Relaxed structures: Ir(001) on ZrO2(210) (polar orthorhombic hafnia structure)

The metal film is strained to fit the substrate, and the learned potential PET-MAD placed it. DFT then relaxed the substrate's upper half and the film's two nearest planes, with the rest of the film rigid.

The substrate's slab alone (32 O and 16 Zr atoms), relaxed in r2SCAN+rVV10:
48
Lattice="0 5.0843 0 -11.4129 0 0 0 0 27.5828" pbc="T T F"
O -1.14 0.905 5.537
O -6.975 1.186 5.5
Zr -5.427 0.148 6.143
O -3.834 1.357 6.307
Zr -11.19 2.089 6.309
O -9.582 0.937 6.485
O -3.708 3.948 6.546
O -9.53 3.463 6.622
Zr -7.883 2.297 6.917
O -6.193 3.498 6.89
Zr -2.205 0.109 7.046
O -0.918 3.475 7.254
O -5.745 0.954 7.963
O -0.275 0.999 8.043
Zr -4.341 2.63 7.973
Zr -9.827 4.919 8.22
O -8.247 1.211 8.626
O -2.832 1.285 8.72
O -8.144 3.771 8.846
O -2.765 3.809 9.026
Zr -1.084 2.549 9.271
O -10.61 3.28 9.332
Zr -6.64 0.007 9.559
O -5.507 3.253 9.575
O -10.098 0.754 10.287
Zr -8.906 2.48 10.34
Zr -2.984 0.078 10.595
O -4.902 0.753 10.562
O -1.333 1.314 10.899
O -7.379 1.206 11.067
O -1.276 3.873 11.183
O -7.277 3.732 11.284
Zr -5.676 2.395 11.679
O -3.824 3.588 11.843
O -9.779 3.515 11.924
Zr -11.181 0.106 11.955
O -3.202 0.995 12.627
Zr -1.909 2.693 12.857
O -9.332 0.975 12.969
Zr -7.628 4.842 12.971
O -5.994 0.941 13.276
O -0.407 1.435 13.368
O -5.928 3.501 13.414
O -0.264 3.927 13.601
Zr -4.329 4.671 13.564
Zr -10.09 2.708 13.743
O -2.96 3.502 14.357
O -8.55 3.749 14.394

The strained film alone (32 Ir atoms), relaxed in r2SCAN+rVV10:
32
Lattice="0 5.0843 0 -11.4129 0 0 0 0 27.5828" pbc="T T F"
Ir -10.37 0.545 16.425
Ir -7.517 0.545 16.425
Ir -4.664 0.545 16.425
Ir -1.81 0.545 16.425
Ir -10.37 3.088 16.425
Ir -7.517 3.088 16.425
Ir -4.664 3.088 16.425
Ir -1.81 3.088 16.425
Ir -8.943 1.816 18.267
Ir -6.09 1.816 18.267
Ir -3.236 1.816 18.267
Ir -0.383 1.816 18.267
Ir -8.943 4.358 18.267
Ir -6.09 4.358 18.267
Ir -3.236 4.358 18.267
Ir -0.383 4.358 18.267
Ir -10.37 0.546 20.206
Ir -7.516 0.546 20.206
Ir -4.663 0.546 20.206
Ir -1.81 0.546 20.206
Ir -10.37 3.088 20.206
Ir -7.516 3.088 20.206
Ir -4.663 3.088 20.206
Ir -1.81 3.088 20.206
Ir -8.943 1.817 22.123
Ir -6.09 1.817 22.123
Ir -3.236 1.817 22.123
Ir -0.383 1.817 22.123
Ir -8.943 4.359 22.123
Ir -6.09 4.359 22.123
Ir -3.236 4.359 22.123
Ir -0.383 4.359 22.123
